Relaxed structures: R-3 NaBiO3(0001) on Pmc21 InGaN2(010) [wurtzite (10-10)]

2 cells of NaBiO3(0001) on 3 of InGaN2(010), with [1-210] along [001]; the film is strained by +3.7% and −2.3% in the plane and −0.4% along its normal. The learned potential PET-MAD placed the film on the substrate, for up to three pairs of terminations. DFT then relaxed up to 6 Å on each side of the interface, with the rest of the substrate held and the rest of the film rigid, and the same atoms of each slab alone.

The interface (16 Bi, 24 Ga, 24 In, 48 N, 16 Na and 48 O atoms), relaxed in r2SCAN+rVV10:
176
Lattice="0 5.4497 0 -10.0234 0 0 0 0 56" pbc="T T F"
N -10.022 3.218 7.012
N -6.681 3.218 7.012
N -3.34 3.218 7.012
In -6.683 5.247 7.238
In -3.342 5.247 7.238
In -0.001 5.247 7.238
Ga -8.351 2.714 7.851
Ga -5.01 2.714 7.851
Ga -1.669 2.714 7.851
N -8.354 0.776 8.053
N -5.013 0.776 8.053
N -1.672 0.776 8.053
N -8.353 3.503 9.704
N -5.012 3.503 9.704
N -1.671 3.503 9.704
Ga -8.353 5.433 9.876
Ga -5.011 5.433 9.876
Ga -1.67 5.433 9.876
N -6.682 0.567 10.728
N -3.341 0.567 10.728
N 0 0.567 10.728
In -6.682 2.741 10.773
In -3.341 2.741 10.773
In 0 2.741 10.773
In -6.682 5.449 12.81
In -3.341 5.449 12.81
In 0 5.449 12.81
N -6.682 3.278 12.876
N -3.341 3.278 12.876
N 0 3.278 12.876
Ga -8.353 2.717 13.785
Ga -5.012 2.717 13.785
Ga -1.671 2.717 13.785
N -8.353 0.774 13.883
N -5.012 0.774 13.883
N -1.671 0.774 13.883
N -8.353 3.499 15.561
N -5.012 3.499 15.561
N -1.671 3.499 15.561
Ga -8.353 5.442 15.66
Ga -5.012 5.442 15.66
Ga -1.671 5.442 15.66
N -6.682 0.553 16.569
N -3.341 0.553 16.569
N 0 0.553 16.569
In -6.682 2.724 16.635
In -3.341 2.724 16.635
In 0 2.724 16.635
N -6.682 3.278 18.724
N -3.341 3.278 18.724
N 0 3.278 18.724
In -6.682 5.449 18.658
In -3.341 5.449 18.658
In 0 5.449 18.658
Ga -8.353 2.717 19.633
Ga -5.012 2.717 19.633
Ga -1.671 2.717 19.633
N -8.353 0.774 19.732
N -5.012 0.774 19.732
N -1.671 0.774 19.732
N -8.353 3.499 21.41
N -5.012 3.499 21.41
N -1.671 3.499 21.41
Ga -8.353 5.442 21.508
Ga -5.012 5.442 21.508
Ga -1.671 5.442 21.508
N -6.682 0.553 22.417
N -3.341 0.553 22.417
N 0 0.553 22.417
In -6.682 2.724 22.483
In -3.341 2.724 22.483
In 0 2.724 22.483
In -6.665 0.008 24.51
In -0.011 0.005 24.508
In -3.334 5.448 24.495
N -10.013 3.288 24.564
N -6.672 3.289 24.574
N -3.348 3.287 24.57
N -8.348 0.788 25.52
Ga -8.34 2.73 25.494
Ga -5.018 2.736 25.5
Ga -1.663 2.735 25.457
N -4.982 0.793 25.563
N -1.69 0.797 25.555
N -1.653 3.543 27.213
Ga -8.389 0.008 27.344
N -8.347 3.519 27.265
N -5.015 3.531 27.289
Ga -5.001 0.024 27.37
Ga -1.642 0.029 27.364
N -6.695 0.671 27.939
N -10.019 0.605 28.106
In -3.298 2.752 28.249
N -3.334 0.588 28.268
In -0.013 2.695 28.277
In -6.692 2.74 28.374
O -5.295 1.257 30.127
O -1.635 1.574 30.236
O -3.161 3.724 30.157
O -8.078 1.398 30.309
O -9.995 3.575 30.269
O -6.907 3.988 30.259
Na -9.954 0.268 30.427
Bi -3.361 0.361 30.622
Na -5.005 3.088 31.27
Bi -6.625 0.367 31.48
Bi -8.381 3.058 31.515
Bi -1.691 3.029 31.693
O -1.832 4.982 32.244
O -4.909 5.042 32.315
O -3.284 2.014 32.487
O -8.23 4.87 32.543
O -6.834 2.151 32.663
O -9.958 2.416 32.767
Na -0.057 0.318 33.722
Na -4.993 3.102 33.842
Na -3.326 0.404 34.266
Na -8.329 3.114 34.672
O -8.446 1.009 35.516
O -1.356 1.309 35.508
O -5.186 1.441 35.532
O -3.434 3.734 35.516
O -6.368 4.034 35.508
O -0.174 4.166 35.532
Bi -6.707 0.364 36.529
Bi -1.695 3.089 36.529
Bi -9.983 0.357 36.883
Bi -4.971 3.082 36.883
O -6.495 2.005 37.879
O -0.299 2.137 37.904
O -3.233 2.436 37.895
O -1.483 4.73 37.879
O -5.311 4.862 37.904
O -8.245 5.161 37.895
Na -3.345 0.34 38.863
Na -8.357 3.064 38.863
Na -6.664 0.382 39.742
Na -1.652 3.107 39.742
O -1.764 1.009 40.708
O -4.697 1.309 40.7
O -8.527 1.441 40.724
O -6.775 3.734 40.708
O -9.709 4.034 40.7
O -3.515 4.166 40.724
Bi -0.025 0.364 41.721
Bi -5.037 3.089 41.721
Bi -3.3 0.357 42.075
Bi -8.312 3.082 42.075
O -9.836 2.005 43.071
O -3.64 2.137 43.096
O -6.574 2.436 43.087
O -4.824 4.73 43.071
O -8.652 4.862 43.096
O -1.562 5.161 43.087
Na -6.686 0.34 44.055
Na -1.674 3.064 44.055
Na -9.976 0.391 44.952
Na -4.965 3.116 44.952
O -5.023 1.03 45.964
O -8.037 1.319 45.951
O -1.836 1.413 45.95
O -0.012 3.755 45.964
O -3.026 4.044 45.951
O -6.848 4.138 45.95
Bi -3.325 0.354 47.056
Bi -8.337 3.079 47.056
Bi -6.603 0.351 47.225
Bi -1.591 3.076 47.225
O -3.072 2.038 48.307
O -6.898 2.1 48.312
O -9.941 2.416 48.316
O -8.084 4.763 48.307
O -1.886 4.825 48.312
O -4.93 5.141 48.316
Na -9.977 0.292 49.012
Na -4.965 3.017 49.012

The strained slab of R-3 NaBiO3(0001) alone (16 Bi, 16 Na and 48 O atoms), relaxed in r2SCAN+rVV10:
80
Lattice="0 5.4497 0 -10.0234 0 0 0 0 33.6" pbc="T T F"
Na -0.044 0.472 7.086
Na -5.056 3.198 7.086
O -5.089 1.072 7.786
O -8.13 1.388 7.79
O -1.938 1.451 7.792
O -0.077 3.796 7.787
O -3.119 4.113 7.79
O -6.95 4.177 7.791
Bi -3.414 0.41 8.876
Bi -8.425 3.135 8.876
Bi -6.691 0.406 9.045
Bi -1.68 3.131 9.045
O -6.986 2.161 10.149
O -10.012 2.455 10.136
O -1.975 4.885 10.15
O -5.001 5.18 10.136
O -3.165 2.075 10.153
O -8.177 4.801 10.153
Na -0.041 0.368 11.142
Na -5.052 3.093 11.142
Na -3.301 0.431 12.059
Na -8.313 3.155 12.059
O -8.43 1.042 13.011
O -1.34 1.342 13.003
O -5.17 1.474 13.027
O -3.418 3.766 13.011
O -6.352 4.067 13.003
O -0.158 4.199 13.027
Bi -6.691 0.397 14.023
Bi -1.679 3.122 14.023
Bi -9.966 0.39 14.378
Bi -4.955 3.115 14.378
O -6.478 2.038 15.373
O -0.283 2.17 15.399
O -3.216 2.469 15.39
O -1.467 4.763 15.373
O -5.294 4.895 15.399
O -8.228 5.194 15.39
Na -3.329 0.372 16.357
Na -8.34 3.097 16.357
Na -6.648 0.415 17.236
Na -1.636 3.14 17.236
O -1.747 1.042 18.203
O -4.681 1.342 18.195
O -8.511 1.474 18.219
O -6.759 3.766 18.203
O -9.693 4.067 18.195
O -3.499 4.199 18.219
Bi -0.009 0.397 19.215
Bi -5.02 3.122 19.215
Bi -3.284 0.39 19.57
Bi -8.296 3.115 19.57
O -9.819 2.038 20.565
O -3.624 2.17 20.591
O -6.558 2.469 20.582
O -4.808 4.763 20.565
O -8.636 4.895 20.591
O -1.546 5.194 20.582
Na -6.67 0.372 21.55
Na -1.658 3.097 21.55
Na -9.96 0.424 22.447
Na -4.948 3.149 22.447
O -8.021 1.352 23.446
O -1.82 1.446 23.445
O -3.009 4.077 23.446
O -6.832 4.171 23.445
O -5.007 1.063 23.459
O -10.019 3.788 23.459
Bi -3.309 0.387 24.551
Bi -8.32 3.112 24.551
Bi -6.586 0.384 24.719
Bi -1.575 3.109 24.719
O -6.881 2.133 25.807
O -3.056 2.071 25.802
O -9.925 2.449 25.811
O -8.067 4.796 25.802
O -1.869 4.858 25.807
O -4.913 5.174 25.811
Na -9.96 0.325 26.507
Na -4.949 3.05 26.507

The interface (16 Bi, 24 Ga, 24 In, 48 N, 16 Na and 48 O atoms), relaxed in r2SCAN+rVV10:
176
Lattice="0 5.4497 0 -10.0234 0 0 0 0 56" pbc="T T F"
N -8.353 3.511 6.932
N -5.012 3.511 6.932
N -1.671 3.511 6.932
Ga -8.356 5.277 7.297
Ga -5.015 5.277 7.297
Ga -1.673 5.277 7.297
N -6.685 0.595 7.88
N -3.344 0.595 7.88
N -0.003 0.595 7.88
In -6.681 2.744 7.879
In -3.34 2.744 7.879
In 0.001 2.744 7.879
N -6.684 3.261 10.043
N -3.343 3.261 10.043
N -0.002 3.261 10.043
In -6.685 5.421 10.032
In -3.344 5.421 10.032
In -0.003 5.421 10.032
Ga -8.354 2.728 10.945
Ga -5.013 2.728 10.945
Ga -1.671 2.728 10.945
N -8.355 0.78 11.055
N -5.014 0.78 11.055
N -1.673 0.78 11.055
N -8.353 3.499 12.734
N -5.012 3.499 12.734
N -1.671 3.499 12.734
Ga -8.353 5.442 12.832
Ga -5.012 5.442 12.832
Ga -1.671 5.442 12.832
N -6.682 0.553 13.741
N -3.341 0.553 13.741
N 0 0.553 13.741
In -6.682 2.724 13.807
In -3.341 2.724 13.807
In 0 2.724 13.807
In -6.682 5.449 15.831
In -3.341 5.449 15.831
In 0 5.449 15.831
N -6.682 3.278 15.897
N -3.341 3.278 15.897
N 0 3.278 15.897
Ga -8.353 2.717 16.806
Ga -5.012 2.717 16.806
Ga -1.671 2.717 16.806
N -8.353 0.774 16.904
N -5.012 0.774 16.904
N -1.671 0.774 16.904
N -8.353 3.499 18.582
N -5.012 3.499 18.582
N -1.671 3.499 18.582
Ga -8.353 5.442 18.681
Ga -5.012 5.442 18.681
Ga -1.671 5.442 18.681
N -6.682 0.553 19.59
N -3.341 0.553 19.59
N 0 0.553 19.59
In -6.682 2.724 19.656
In -3.341 2.724 19.656
In 0 2.724 19.656
N -6.682 3.278 21.745
N -3.341 3.278 21.745
N 0 3.278 21.745
In -6.682 5.449 21.679
In -3.341 5.449 21.679
In 0 5.449 21.679
Ga -8.353 2.717 22.654
Ga -5.012 2.717 22.654
Ga -1.671 2.717 22.654
N -8.353 0.774 22.753
N -5.012 0.774 22.753
N -1.671 0.774 22.753
N -8.36 3.492 24.433
N -5.007 3.497 24.429
N -1.663 3.496 24.441
Ga -8.347 5.436 24.52
Ga -5.024 5.442 24.525
Ga -1.664 5.445 24.535
N -9.996 0.547 25.408
N -6.698 0.548 25.419
N -3.352 0.554 25.37
In -6.678 2.707 25.475
In -3.338 2.707 25.504
In -0.002 2.706 25.516
In -3.397 0.008 27.501
In -9.976 5.44 27.534
In -6.676 0.017 27.554
N -10.003 3.319 27.648
N -6.68 3.336 27.563
N -3.346 3.342 27.604
N -1.672 0.871 28.111
N -5.024 0.864 28.388
Ga -8.309 2.72 28.371
Ga -5.016 2.705 28.376
Ga -1.694 2.678 28.391
N -8.345 0.834 28.552
O -0.242 0.03 30.332
O -1.861 2.636 30.344
O -8.182 2.857 30.294
O -5.008 3.034 30.316
O -6.688 5.098 30.382
O -3.037 5.358 30.448
Na -4.966 0.862 30.749
Bi -8.381 0.78 30.852
Na -0.021 3.552 31.263
Bi -3.359 3.63 31.504
Bi -1.599 0.843 31.681
Bi -6.699 3.604 31.773
O -6.859 1.668 32.395
O -9.874 1.656 32.466
O -3.217 1.862 32.643
O -8.318 4.658 32.554
O -4.942 4.284 32.773
O -1.824 4.476 32.764
Na -5.036 0.891 33.841
Na -9.991 3.573 33.916
Na -8.325 0.821 34.41
Na -3.284 3.554 34.703
O -3.411 0.212 35.597
O -5.162 2.505 35.614
O -1.333 2.637 35.59
O -8.422 2.937 35.597
O -0.15 5.23 35.614
O -6.344 5.361 35.59
Bi -1.672 0.857 36.61
Bi -6.683 3.582 36.61
Bi -4.947 0.864 36.965
Bi -9.959 3.589 36.965
O -3.209 1.51 37.977
O -0.275 1.809 37.986
O -6.471 1.941 37.96
O -8.221 4.235 37.977
O -5.287 4.534 37.986
O -1.459 4.666 37.96
Na -8.333 0.881 38.944
Na -3.321 3.606 38.944
Na -1.628 0.839 39.823
Na -6.64 3.564 39.823
O -6.752 0.212 40.79
O -8.503 2.505 40.806
O -4.674 2.637 40.782
O -1.74 2.937 40.79
O -3.492 5.23 40.806
O -9.685 5.361 40.782
Bi -5.013 0.857 41.802
Bi -0.001 3.582 41.802
Bi -8.288 0.864 42.157
Bi -3.277 3.589 42.157
O -6.55 1.51 43.169
O -3.617 1.809 43.178
O -9.812 1.941 43.152
O -1.539 4.235 43.169
O -8.628 4.534 43.178
O -4.8 4.666 43.152
Na -1.651 0.881 44.136
Na -6.662 3.606 44.136
Na -4.941 0.83 45.034
Na -9.953 3.555 45.034
O -10.011 0.191 46.046
O -1.813 2.533 46.032
O -8.014 2.627 46.033
O -5 2.916 46.046
O -6.824 5.258 46.032
O -3.002 5.351 46.033
Bi -8.313 0.867 47.138
Bi -3.301 3.592 47.138
Bi -1.567 0.87 47.306
Bi -6.579 3.595 47.306
O -9.918 1.53 48.398
O -6.874 1.846 48.394
O -3.048 1.908 48.389
O -4.906 4.255 48.398
O -8.06 4.632 48.389
O -1.862 4.571 48.394
Na -4.941 0.929 49.094
Na -9.953 3.654 49.094
